Relaxed structures from a DFT study of the reaction Si-O + H2S → Si-SH + H-O of one molecule with one Si-O bond in organosilicate glass (SiCOH) with two methyl groups to three Si (modelled as Si27C18O45H54)

They can include metastable forms, forms that only their symmetry keeps from distorting, and reference structures, such as a clean host or a free molecule. Many lattices were held, and may come from another functional. Learned potentials proposed many of the starting structures, and made any amorphous part.

A cell of the film after the reaction (18 C, 56 H, 45 O, 1 S and 27 Si atoms), relaxed in r2SCAN+rVV10:
147
Lattice="12.1381 -0.1756 0.0355 -0.1779 12.2876 0.3125 0.0369 0.3095 12.2571" pbc="T T T"
O 12.006 0.594 0.109
O 4.546 0.198 0.326
H 11.048 4.881 0.355
C 3.906 9.714 0.407
O 1.387 7.102 0.457
O 1.878 11.687 0.501
H 9.332 3.138 0.715
H 3.225 8.905 0.683
H 4.907 9.47 0.777
C 9.86 2.201 0.896
Si 5.357 1.388 1.046
Si 10.622 9.175 0.97
H 9.108 1.426 1.086
Si 3.334 11.31 1.077
O 4.629 6.77 1.214
O 11.723 10.359 1.233
H 0.154 4.338 1.344
O 7.121 4.346 1.272
C 11.551 4.965 1.321
Si 0.204 6.768 1.528
O 11.218 7.762 1.486
H 8.258 8.789 1.452
H 8.665 10.503 1.595
H 10.44 2.32 1.816
C 9.022 9.491 1.806
O 6.614 0.767 1.863
H 10.808 4.799 2.105
S 4.08 2.517 2.328
H 8.864 6.351 2.596
O 3.259 11.336 2.716
Si 4.897 6.764 2.797
Si 7.089 4.642 2.883
H 9.086 9.383 2.893
O 0.902 6.762 2.994
H 3.78 1.437 3.075
O 5.707 5.447 3.224
O 5.779 8.082 3.163
O 6.367 10.645 3.19
O 2.135 9.051 3.324
C 8.541 5.65 3.373
Si 6.813 12.183 3.475
H 9.381 4.995 3.622
O 3.497 6.793 3.6
H 11.415 11.955 3.583
O 8.405 12.234 3.713
H 6.355 2.712 3.784
O 7.137 3.282 3.77
Si 2.064 7.505 3.82
H 1.413 1.459 3.879
Si 2.942 10.316 3.93
H 10.932 10.321 4.022
Si 5.821 9.405 4.079
H 11.933 1.934 4.166
H 1.197 3.186 4.219
H 8.303 6.23 4.27
O 6.198 0.485 4.448
C 11.017 11.345 4.399
C 0.835 2.181 4.464
H 10.86 6.548 4.466
O 4.326 9.773 4.589
Si 9.399 11.967 4.988
O 2.111 11.041 5.096
H 11.757 11.335 5.205
H 10.783 8.081 5.348
O 1.675 7.453 5.382
O 6.762 9.185 5.369
O 9.704 1.084 5.474
C 10.933 7 5.456
O 4.129 0.153 6.011
Si 5.733 0.334 6.014
H 10.171 4.129 5.95
O 8.709 10.86 5.967
H 10.115 6.609 6.07
Si 0.412 6.864 6.232
Si 0.982 1.882 6.287
H 8.505 3.724 6.394
H 5.779 2.733 6.466
O 0.684 5.277 6.489
Si 7.379 10.14 6.555
Si 2.556 11.644 6.558
O 1.59 0.422 6.651
C 9.551 3.63 6.702
Si 10.08 1.875 6.844
H 3.797 5.496 6.788
O 1.964 3.008 6.941
O 6.273 11.283 6.934
C 6.128 1.836 6.988
O 11.684 1.794 7.078
H 7.196 1.935 7.186
Si 1.683 4.496 7.526
O 0.442 7.643 7.647
H 3.54 9.651 7.571
H 9.698 4.155 7.653
C 3.276 5.397 7.746
H 8.523 8.335 7.687
C 2.72 10.331 7.823
H 1.801 9.744 7.885
H 5.609 1.784 7.951
C 7.772 9.073 7.987
O 9.337 1.129 8.082
H 3.108 6.404 8.146
H 6.875 8.536 8.306
H 3.937 4.866 8.44
H 8.17 9.636 8.834
H 2.913 10.763 8.811
O 0.867 4.367 8.931
H 9.773 6.769 8.973
Si 12.045 7.688 9.184
O 11.608 9.257 9.265
Si 9.33 0.375 9.513
H 10.896 5.544 9.594
C 10.626 6.604 9.639
H 6.854 11.82 9.592
O 9.94 11.237 9.675
H 7.261 4.234 9.767
H 2.175 1.723 10.006
O 1.18 7.613 10.12
H 6.51 7.346 10.177
H 7.075 1.012 10.253
H 3.386 2.995 10.267
Si 11.051 10.292 10.36
C 7.418 12.358 10.362
Si 1.114 3.893 10.468
O 10.106 1.288 10.602
C 2.418 2.607 10.606
C 7.773 4.314 10.733
H 8.315 5.265 10.745
H 10.294 6.84 10.657
H 8.507 3.505 10.784
O 0.119 11.378 10.928
O 11.826 3.21 11.102
O 3.503 7.021 11.125
H 6.037 8.793 11.08
C 6.27 7.73 11.174
O 1.552 5.23 11.289
Si 1.913 6.801 11.297
H 7.394 11.763 11.282
H 2.54 2.287 11.646
O 10.412 9.446 11.603
H 3.98 10.073 11.571
Si 10.985 1.989 11.769
O 5.254 5.161 11.76
H 7.177 7.638 11.784
Si 4.897 6.743 11.903
Si 6.537 4.216 12.091
O 5.97 2.69 12.176
Si 0.352 11.898 12.453

A cell of the film after the gas was taken out (18 C, 54 H, 45 O and 27 Si atoms), relaxed in r2SCAN+rVV10:
144
Lattice="12.1381 -0.1756 0.0355 -0.1779 12.2876 0.3125 0.0369 0.3095 12.2571" pbc="T T T"
O 1.122 7.267 0.209
H 10.821 5.119 0.342
H 9.295 3.137 0.634
H 3.953 9.58 0.614
C 4.421 10.572 0.568
O 1.921 11.816 0.703
C 9.833 2.203 0.809
H 9.096 1.405 0.953
Si 10.674 9.28 1.028
H 5.423 10.502 0.998
O 4.14 1.016 1.091
O 7.129 4.518 1.113
Si 5.539 1.778 1.302
H 12.011 4.283 1.337
C 11.353 5.154 1.297
O 4.653 6.777 1.255
O 11.718 10.511 1.292
H 8.301 8.83 1.375
H 8.616 10.572 1.353
Si 3.353 11.789 1.44
Si 0.163 6.883 1.471
H 10.386 2.311 1.748
O 11.266 7.942 1.72
C 9.002 9.608 1.698
O 6.668 0.715 1.802
H 10.609 5.062 2.096
O 5.449 2.971 2.406
Si 6.562 4.166 2.621
O 1.098 6.724 2.789
Si 4.975 6.774 2.83
H 8.992 9.623 2.791
O 3.154 11.447 3.016
O 5.805 5.457 3.242
O 5.867 8.081 3.191
O 6.442 10.645 3.232
O 8.671 -0.017 3.33
H 8.488 2.813 3.34
O 2.202 9.039 3.381
H 11.509 11.839 3.537
Si 6.891 12.19 3.454
C 7.921 3.66 3.739
O 3.596 6.797 3.668
Si 2.127 7.465 3.777
H 8.615 4.492 3.901
H 0.655 1.384 3.962
Si 5.896 9.4 4.115
Si 2.961 10.275 4.102
H 10.96 10.266 4.092
H 2.301 1.991 4.184
H 0.933 3.108 4.285
O 6.332 0.508 4.448
H 10.908 5.935 4.385
C 11.083 11.312 4.394
C 1.265 2.091 4.527
O 4.404 9.747 4.633
H 7.524 3.361 4.713
H 10.802 7.664 4.734
Si 9.476 12.007 4.93
C 10.916 6.675 5.191
H 11.813 11.324 5.21
O 1.614 7.333 5.295
O 9.79 1.15 5.38
O 6.85 9.185 5.398
O 2.149 10.8 5.389
H 10.043 6.496 5.827
O 8.761 10.93 5.917
O 4.217 0.094 5.951
Si 5.813 0.328 5.989
H 10.143 4.141 6.08
Si 0.339 6.76 6.128
Si 1.179 1.832 6.35
H 5.749 2.718 6.508
O 0.683 5.217 6.524
Si 7.477 10.172 6.55
Si 2.699 11.582 6.724
O 1.763 0.392 6.821
Si 10.206 1.816 6.808
H 3.81 5.514 6.774
C 9.697 3.58 6.905
H 8.614 3.727 6.878
O 6.355 11.292 6.944
O 11.81 1.725 6.983
C 6.165 1.827 6.989
O 2.056 3.007 7.064
H 7.236 1.968 7.152
O 0.216 7.672 7.462
Si 1.722 4.512 7.572
C 3.288 5.469 7.736
H 8.82 8.51 7.662
H 10.083 4.004 7.839
H 3.736 9.651 7.808
O 9.476 0.948 7.973
H 5.687 1.728 7.971
C 7.971 9.131 7.972
H 3.092 6.495 8.064
C 3.021 10.425 8.109
H 7.152 8.467 8.262
H 2.097 9.935 8.429
H 3.959 5.004 8.467
H 8.285 9.713 8.842
O 0.905 4.422 8.978
H 9.752 6.853 9.016
Si -0.073 7.863 9.038
H 3.433 10.956 8.973
O 11.783 9.28 9.292
Si 9.473 0.36 9.481
H 7.202 4.182 9.606
H 10.868 5.611 9.616
C 10.631 6.679 9.646
H 6.999 11.783 9.606
O 1.286 7.468 9.84
O 10.12 11.242 9.798
H 2.12 1.74 10.06
H 7.219 1.024 10.191
H 3.381 2.979 10.183
H 6.347 7.755 10.181
C 7.562 12.361 10.347
Si 11.249 10.282 10.428
O 10.212 1.424 10.455
Si 1.168 3.956 10.512
C 7.723 4.4 10.546
H 8.169 5.396 10.454
C 2.435 2.632 10.614
H 8.533 3.673 10.651
H 10.358 6.951 10.672
O 0.323 11.36 11.01
O 11.867 3.336 11.161
Si 1.892 6.87 11.207
O 3.472 7.198 11.205
O 1.66 5.276 11.333
C 6.221 7.923 11.255
H 7.54 11.814 11.297
H 6.004 8.984 11.408
H 2.634 2.343 11.649
O 5.237 5.276 11.632
Si 11.021 2.063 11.707
H 7.179 7.7 11.741
O 10.618 9.409 11.655
H 4.547 11.155 11.768
Si 6.529 4.323 11.937
Si 4.884 6.848 11.917
O 6.034 2.774 12.156
O 12.084 0.981 12.285
Si 0.432 11.983 12.515

A cell of the film with the gas or its products, at a minimum along the reaction's path (18 C, 56 H, 45 O, 1 S and 27 Si atoms), relaxed in r2SCAN+rVV10:
147
Lattice="12.1381 -0.1756 0.0355 -0.1779 12.2876 0.3125 0.0369 0.3095 12.2571" pbc="T T T"
H 1.898 2.778 0.353
O 1.032 7.29 0.48
C 4.259 10.537 0.474
O 1.816 11.89 0.505
H 10.665 5.095 0.553
H 3.775 9.557 0.558
H 9.132 3.138 0.724
O 4.09 1.016 0.888
C 9.734 2.247 0.913
O 4.885 7.061 0.861
Si 10.56 9.319 0.854
H 5.266 10.459 0.892
H 8.603 10.802 0.932
O 7.107 4.5 0.965
Si 5.468 1.809 1.114
H 8.131 9.098 1.075
O 11.68 10.479 1.148
H 9.059 1.434 1.197
Si 3.23 11.826 1.286
C 8.882 9.838 1.373
H 11.924 4.341 1.539
C 11.212 5.171 1.496
Si -0.07 6.956 1.641
O 6.603 0.773 1.652
O 10.971 7.979 1.663
H 10.376 2.457 1.774
O 5.331 3.014 2.201
H 10.497 5.044 2.317
Si 6.418 4.229 2.438
Si 4.88 6.908 2.463
H 8.825 9.946 2.458
O 5.597 5.541 2.909
O 2.979 11.554 2.873
O 3.37 6.903 3.023
O 0.722 6.93 3.064
O 5.714 8.152 3.075
O 6.361 10.702 3.083
O 8.526 0.092 3.297
O 2.033 9.164 3.346
Si 6.764 12.256 3.323
H 8.256 2.913 3.412
H 11.347 12.007 3.563
C 7.698 3.815 3.678
Si 2.061 7.58 3.681
H 1.72 1.614 3.766
H 0.006 2.059 3.801
H 8.411 4.643 3.764
H 1.256 3.309 3.934
Si 5.766 9.484 3.969
Si 2.824 10.411 4
H 10.806 10.409 4.069
C 0.988 2.288 4.227
O 6.106 0.548 4.266
C 10.917 11.448 4.399
O 4.286 9.884 4.482
H 7.248 3.665 4.663
Si 9.296 12.124 4.924
H 0.078 5.097 5.105
O 6.723 9.232 5.25
H 11.639 11.45 5.221
O 2.112 7.356 5.278
O 2.037 10.956 5.29
O 9.585 1.26 5.39
H 11.168 6.287 5.548
O 4.013 0.351 5.843
Si 5.625 0.399 5.821
C 11.941 5.616 5.94
H 6.363 7 5.856
O 8.541 11.056 5.891
H 9.51 4.304 6.048
Si 0.987 2.114 6.069
H 5.961 2.77 6.357
H 4.619 6.337 6.43
Si 7.258 10.232 6.443
O 1.486 0.638 6.543
Si 1.259 6.733 6.515
Si 2.483 11.842 6.593
O 1.985 3.232 6.69
S 5.907 6.04 6.68
C 6.206 1.812 6.825
Si 10.044 2.01 6.765
O 11.654 2.158 6.751
H 11.511 5.034 6.757
O 6.053 11.294 6.751
C 9.276 3.677 6.911
H 7.284 1.75 6.972
H 8.19 3.633 7.009
O 2.26 5.766 7.366
O 0.791 7.96 7.476
H 8.619 8.631 7.614
H 5.735 1.783 7.812
H 9.666 4.172 7.809
H 4.706 3.918 7.881
Si 2.287 4.232 7.927
C 7.734 9.217 7.884
H 3.438 9.976 7.862
O 9.568 1.096 8.017
C 2.774 10.818 8.086
H 6.938 8.522 8.156
H 10.051 6.904 8.337
H 1.836 10.427 8.484
C 3.936 3.893 8.656
H 7.998 9.822 8.754
Si 0.05 8.135 8.91
H 3.241 11.425 8.87
O 1.097 4.05 9.027
O 11.643 9.495 9.034
H 3.963 2.905 9.126
H 11.13 5.732 9.115
C 10.789 6.771 9.136
H 6.783 11.927 9.168
Si 9.259 0.382 9.433
H 4.196 4.632 9.419
H 5.392 7.535 9.392
H 7.219 4.145 9.461
O 9.851 11.235 9.764
H 6.96 1.08 9.896
C 7.279 12.41 10.015
H 10.287 6.94 10.095
O 1.147 7.985 10.106
H 8.107 5.444 10.261
Si 11.102 10.364 10.279
C 7.725 4.426 10.392
C 5.531 7.927 10.405
H 5.121 8.941 10.438
H 8.579 3.755 10.526
Si 0.844 4.05 10.635
H 6.607 7.992 10.599
O 9.823 1.281 10.654
O 0.128 11.509 10.854
H 7.131 11.783 10.903
O 11.512 3.247 10.957
O 0.747 5.597 11.117
H 2.377 2.189 11.166
O 3.113 6.747 11.299
Si 1.529 6.987 11.313
C 2.185 3.195 11.549
H 3.119 3.763 11.482
O 5.244 5.298 11.479
O 10.631 9.366 11.485
Si 4.695 6.826 11.606
Si 10.771 2.026 11.731
H 4.383 11.079 11.663
Si 6.525 4.336 11.775
O 5.992 2.793 11.971
O 11.919 1.009 12.275
Si 0.306 12.035 12.391

A cell of the film with the gas or its products, at a minimum along the reaction's path (18 C, 56 H, 45 O, 1 S and 27 Si atoms), relaxed in r2SCAN+rVV10:
147
Lattice="12.1381 -0.1756 0.0355 -0.1779 12.2876 0.3125 0.0369 0.3095 12.2571" pbc="T T T"
H 9.142 3.337 0.421
C 9.623 2.371 0.592
H 8.842 1.607 0.658
H 2.944 3.905 0.725
H 5.258 10.577 0.747
C 1.86 3.745 0.765
O 7.064 4.681 0.788
Si 10.804 9.49 0.82
O 4.108 1.168 0.891
Si 5.521 1.91 1.02
O 4.576 7.004 0.956
O 11.964 10.627 1.007
Si 3.242 11.989 1.044
C 11.018 5.443 1.144
H 8.383 9.344 1.053
H 1.706 2.744 1.182
H 8.922 11.026 1.159
O 6.658 0.809 1.411
H 11.408 4.472 1.449
Si 0.057 7.01 1.352
H 1.445 4.474 1.463
C 9.163 10 1.455
H 10.116 2.415 1.569
O 11.291 8.165 1.599
H 10.12 5.647 1.738
O 5.51 3.071 2.158
Si 6.55 4.336 2.314
Si 4.902 6.925 2.528
H 9.103 9.946 2.544
O 2.808 11.505 2.529
O 0.96 6.754 2.681
Si 7 0.016 2.781
O 5.711 5.587 2.903
O 5.827 8.194 2.926
O 6.512 10.727 2.863
O 8.562 0.239 3.118
H 11.622 0.175 3.053
H 8.423 3.006 3.219
O 2.018 9.094 3.21
C 7.946 3.965 3.442
H 8.707 4.75 3.385
O 3.528 6.928 3.366
Si 2.045 7.519 3.603
H 11.08 10.758 3.626
Si 2.806 10.415 3.709
Si 5.83 9.563 3.769
O 6.056 0.552 3.979
O 4.317 9.994 4.121
C 11.063 11.744 4.099
H 1.034 1.785 4.266
H 7.588 3.931 4.475
H 11.025 5.809 4.479
H 10.816 7.554 4.692
Si 9.385 12.185 4.685
H 11.761 11.702 4.941
H 2.47 2.526 4.973
O 2.126 11.028 5.031
C 1.391 2.383 5.109
H 0.917 3.37 5.072
O 6.65 9.386 5.146
C 10.998 6.613 5.222
O 1.681 7.309 5.153
O 9.564 1.235 5.301
O 8.747 10.937 5.517
Si 5.743 0.539 5.586
O 4.16 0.285 5.806
H 5.653 2.966 5.82
H 10.15 6.43 5.89
H 7.289 2.338 6.072
Si 0.443 6.888 6.129
H 10.609 4.024 6.155
Si 7.403 10.361 6.231
C 6.233 2.162 6.289
Si 2.75 11.546 6.453
O 6.404 11.604 6.579
Si 1.039 1.568 6.725
Si 10.083 1.713 6.771
H 8.963 3.903 6.812
O 0.727 5.44 6.815
C 9.99 3.539 6.914
O 11.592 1.159 6.992
H 4.096 9.584 6.989
H 3.977 4.062 7.058
O 1.579 12.403 7.168
H 1.551 5.256 7.297
O 0.35 8.063 7.254
H 6.095 2.218 7.372
H 8.378 8.503 7.456
C 3.314 10.152 7.504
C 7.803 9.394 7.728
H 2.49 9.468 7.724
O 9.127 1 7.882
O 1.584 2.497 7.941
H 10.372 3.852 7.892
H 6.883 9.071 8.223
H 4.391 1.002 8.281
S 3.792 4.559 8.293
H 8.396 9.978 8.438
H 9.834 6.889 8.542
H 3.724 10.512 8.454
Si 11.984 8.075 8.815
O 11.473 9.621 8.942
Si 2.791 2.769 8.981
C 3.885 1.305 9.199
H 7.007 4.374 9.287
H 11.053 5.858 9.312
C 10.655 6.877 9.266
Si 9.236 0.588 9.447
H 3.258 0.472 9.541
H 6.215 7.742 9.819
O 1.124 8.086 9.777
H 6.784 12.019 9.847
O 9.801 11.431 9.87
H 4.634 1.519 9.968
C 7.545 0.433 10.144
H 7.024 1.395 10.145
H 7.975 5.606 10.11
O 10.13 1.723 10.205
C 7.554 4.601 10.21
H 10.239 7.13 10.248
Si 11.085 10.523 10.213
H 8.383 3.892 10.296
O 2.183 3.134 10.429
O 1.346 5.615 10.646
O 0.172 11.66 10.663
Si 1.728 7.155 10.94
O 3.328 7.352 10.942
C 6.079 8.033 10.865
H 5.839 9.1 10.895
O 11.822 3.52 11.162
Si 1.248 4.129 11.299
O 5.079 5.422 11.415
H 7.036 7.888 11.381
Si 10.878 2.254 11.547
O 10.725 9.528 11.46
H 4.608 11.404 11.452
H 7.377 12.35 11.487
Si 6.405 4.496 11.636
Si 4.753 7.013 11.624
O 5.935 2.939 11.866
O 11.858 1.099 12.134
Si 0.4 12.223 12.176
H 10.74 5.67 12.356
O 1.117 7.584 12.374
H 3.822 10.115 12.378
O 1.951 12.532 12.408
C 4.36 11.068 12.465

A cell of the film after the reaction (18 C, 56 H, 45 O, 1 S and 27 Si atoms), relaxed in r2SCAN+rVV10:
147
Lattice="12.1381 -0.1756 0.0355 -0.1779 12.2876 0.3125 0.0369 0.3095 12.2571" pbc="T T T"
H 9.12 3.373 0.401
H 8.801 1.644 0.631
C 9.589 2.4 0.566
C 1.831 3.74 0.732
H 2.915 3.905 0.693
H 5.227 10.611 0.725
O 7.012 4.716 0.769
Si 10.778 9.488 0.828
O 4.069 1.186 0.875
Si 5.474 1.942 1.007
O 4.477 6.901 0.958
O 11.9 10.662 1.011
Si 3.205 12.005 1.04
H 1.683 2.735 1.144
C 11.011 5.468 1.127
H 8.371 9.238 1.104
H 8.832 10.944 1.146
Si 0.068 7.019 1.343
O 6.622 0.858 1.407
H 1.417 4.463 1.436
H 11.395 4.485 1.402
H 10.085 2.435 1.542
C 9.125 9.941 1.473
O 11.317 8.181 1.602
H 10.128 5.669 1.744
O 5.449 3.114 2.134
Si 6.516 4.354 2.302
Si 4.866 6.92 2.519
O 2.79 11.521 2.531
H 9.083 9.922 2.565
O 0.967 6.746 2.67
Si 6.972 0.046 2.764
O 5.77 8.233 2.813
O 6.471 10.762 2.819
O 5.724 5.621 2.919
H 11.61 0.228 3.037
O 8.542 0.249 3.08
H 8.381 2.977 3.157
O 2.019 9.093 3.182
C 7.913 3.932 3.41
H 8.681 4.711 3.384
O 3.522 6.932 3.402
Si 2.034 7.525 3.604
H 11.08 10.803 3.565
Si 5.808 9.574 3.704
Si 2.793 10.417 3.699
O 6.049 0.571 3.982
O 4.308 10.002 4.11
C 11.051 11.776 4.061
H 1.095 1.73 4.215
H 7.547 3.865 4.439
H 10.999 5.833 4.454
Si 9.366 12.191 4.645
H 10.774 7.574 4.681
H 11.742 11.72 4.909
H 2.474 2.545 4.959
H 0.886 3.323 4.987
O 2.106 11.007 5.026
C 1.398 2.357 5.059
O 1.642 7.342 5.149
O 6.668 9.348 5.051
C 10.962 6.63 5.204
O 9.53 1.228 5.278
O 8.741 10.924 5.457
Si 5.738 0.502 5.59
O 4.153 0.247 5.799
H 10.112 6.433 5.865
H 7.263 2.32 6.063
H 5.586 2.904 6.052
H 10.578 4.02 6.138
Si 0.403 6.907 6.117
Si 7.406 10.312 6.157
C 6.241 2.085 6.366
Si 2.731 11.526 6.448
O 6.387 11.529 6.531
Si 1.029 1.561 6.68
Si 10.066 1.703 6.743
H 8.934 3.888 6.799
O 0.691 5.457 6.797
O 11.58 1.156 6.941
C 9.964 3.528 6.896
H 4.065 9.56 6.999
O 0.301 8.076 7.247
O 1.564 12.396 7.152
H 1.524 5.271 7.261
H 8.516 8.507 7.336
H 6.219 2.035 7.459
C 3.279 10.131 7.507
C 7.833 9.312 7.626
H 2.45 9.449 7.717
O 9.127 0.977 7.86
O 1.57 2.506 7.884
H 10.348 3.839 7.874
S 3.76 4.499 8.143
H 6.933 8.861 8.052
H 4.34 0.98 8.283
H 8.326 9.913 8.396
H 9.808 6.881 8.546
H 3.679 10.49 8.461
Si 11.949 8.082 8.813
Si 2.759 2.767 8.948
O 11.433 9.625 8.948
C 3.835 1.294 9.197
H 7.034 4.306 9.276
H 11.031 5.861 9.327
C 10.627 6.878 9.273
Si 9.209 0.59 9.431
H 4.099 4.985 9.353
H 3.203 0.47 9.55
O 1.097 8.098 9.767
H 6.748 12.037 9.831
H 6.198 7.952 9.905
O 9.754 11.426 9.892
H 4.586 1.511 9.964
C 7.508 0.464 10.113
H 6.993 1.429 10.082
H 7.963 5.59 10.063
O 10.101 1.731 10.183
C 7.562 4.58 10.198
Si 11.046 10.524 10.222
H 8.405 3.894 10.318
H 10.208 7.138 10.251
O 2.131 3.129 10.391
O 1.334 5.626 10.63
O 0.13 11.668 10.666
Si 1.717 7.165 10.92
O 3.321 7.364 10.896
C 6.07 8.105 10.981
O 11.782 3.547 11.133
H 5.859 9.165 11.151
Si 1.215 4.135 11.267
O 5.086 5.453 11.312
H 4.544 11.408 11.434
Si 10.844 2.277 11.522
H 7.024 7.871 11.469
O 10.701 9.524 11.469
H 7.328 12.411 11.466
Si 6.393 4.509 11.609
Si 4.727 7.026 11.62
O 5.889 2.966 11.849
O 11.829 1.132 12.117
Si 0.355 12.244 12.175
H 10.712 5.722 12.343
O 1.13 7.592 12.365
H 3.787 10.126 12.393
O 1.906 12.54 12.416
C 4.319 11.084 12.456

A cell of the film after the gas was taken out (18 C, 54 H, 45 O and 27 Si atoms), relaxed in r2SCAN+rVV10:
144
Lattice="12.1381 -0.1756 0.0355 -0.1779 12.2876 0.3125 0.0369 0.3095 12.2571" pbc="T T T"
H 1.962 2.776 0.36
O 1.015 7.302 0.431
H 10.675 5.096 0.486
C 4.264 10.506 0.48
O 1.827 11.865 0.498
H 3.777 9.528 0.577
H 9.148 3.124 0.745
O 4.101 0.991 0.883
C 9.756 2.235 0.927
O 4.929 7.026 0.897
Si 10.558 9.314 0.866
H 5.272 10.431 0.896
H 8.602 10.797 0.945
O 7.101 4.49 0.994
Si 5.474 1.785 1.122
H 8.132 9.095 1.105
H 9.086 1.415 1.203
O 11.683 10.47 1.154
Si 3.237 11.803 1.285
C 11.215 5.164 1.434
C 8.884 9.837 1.393
H 11.927 4.334 1.473
Si -0.069 6.947 1.601
O 6.608 0.751 1.664
O 10.97 7.969 1.664
H 10.396 2.442 1.791
O 5.328 2.988 2.212
H 10.495 5.029 2.248
Si 6.414 4.2 2.463
Si 4.897 6.881 2.5
H 8.832 9.953 2.478
O 2.982 11.54 2.871
O 5.603 5.51 2.962
O 0.737 6.899 3.015
O 3.378 6.879 3.03
O 5.725 8.126 3.112
O 6.352 10.677 3.093
O 8.513 0.072 3.326
O 2.039 9.144 3.308
Si 6.755 12.23 3.336
H 8.279 2.885 3.381
H 11.309 11.899 3.567
H 0.193 1.815 3.731
C 7.701 3.762 3.688
Si 2.057 7.562 3.656
H 1.962 1.868 3.794
H 8.395 4.601 3.811
H 1.031 3.365 3.921
Si 5.761 9.465 3.996
Si 2.816 10.389 3.988
C 1.046 2.307 4.207
H 10.751 10.34 4.162
O 6.084 0.522 4.272
C 10.885 11.392 4.438
O 4.273 9.867 4.487
H 7.262 3.547 4.666
Si 9.282 12.114 4.955
H -0.035 5.126 5.082
H 11.622 11.421 5.246
O 2.065 7.358 5.253
O 6.709 9.248 5.284
O 2.007 10.924 5.27
O 9.601 1.264 5.391
H 11.122 6.39 5.422
O 3.972 0.329 5.826
Si 5.583 0.387 5.822
C 11.838 5.695 5.874
Si 1.008 2.122 6.043
O 8.511 11.083 5.95
H 9.429 4.303 6.077
H 5.845 2.769 6.323
O 1.443 0.621 6.505
Si 1.181 6.754 6.474
Si 7.228 10.245 6.479
Si 2.439 11.819 6.571
O 11.674 2.221 6.704
O 2.043 3.196 6.686
H 11.344 5.175 6.696
C 6.14 1.83 6.799
Si 10.071 2.019 6.76
O 6.018 11.303 6.787
H 7.226 1.807 6.907
C 9.264 3.665 6.947
H 8.188 3.586 7.109
O 2.124 5.761 7.346
O 0.737 7.991 7.438
H 8.601 8.658 7.652
H 5.702 1.803 7.799
H 9.69 4.165 7.825
H 4.723 4.25 7.817
Si 2.283 4.241 7.901
C 7.701 9.224 7.918
H 3.354 9.942 7.85
O 9.647 1.088 8.016
C 2.718 10.805 8.072
H 6.912 8.513 8.168
H 10.031 6.894 8.392
H 1.774 10.445 8.483
C 3.975 4.072 8.595
H 7.938 9.818 8.803
H 3.211 11.406 8.845
Si 0.043 8.137 8.897
H 4.147 3.079 9.02
O 1.135 3.967 9.027
O 11.619 9.489 9.045
H 11.153 5.72 9.105
H 6.803 12.002 9.136
C 10.802 6.755 9.158
Si 9.287 0.403 9.432
H 4.137 4.803 9.391
H 5.416 7.543 9.431
H 7.246 4.151 9.492
C 7.475 0.193 9.674
O 9.834 11.234 9.794
H 6.997 1.162 9.853
H 10.337 6.9 10.139
O 1.176 7.98 10.06
H 8.139 5.436 10.313
Si 11.088 10.358 10.292
C 7.744 4.421 10.43
C 5.598 7.907 10.447
H 5.234 8.938 10.503
H 8.589 3.74 10.566
Si 0.892 4.027 10.634
H 6.68 7.921 10.618
O 9.852 1.302 10.652
O 0.123 11.497 10.858
H 7.12 11.865 10.877
O 11.554 3.254 10.988
O 0.818 5.588 11.073
H 2.416 2.169 11.175
O 3.149 6.799 11.31
Si 1.558 6.998 11.28
H 3.17 3.742 11.465
O 5.246 5.281 11.494
O 10.619 9.359 11.498
C 2.234 3.179 11.552
Si 4.727 6.819 11.637
Si 10.8 2.029 11.743
H 4.381 11.038 11.667
Si 6.53 4.325 11.8
O 6.005 2.779 11.985
O 11.938 1 12.282
Si 0.313 12.021 12.394
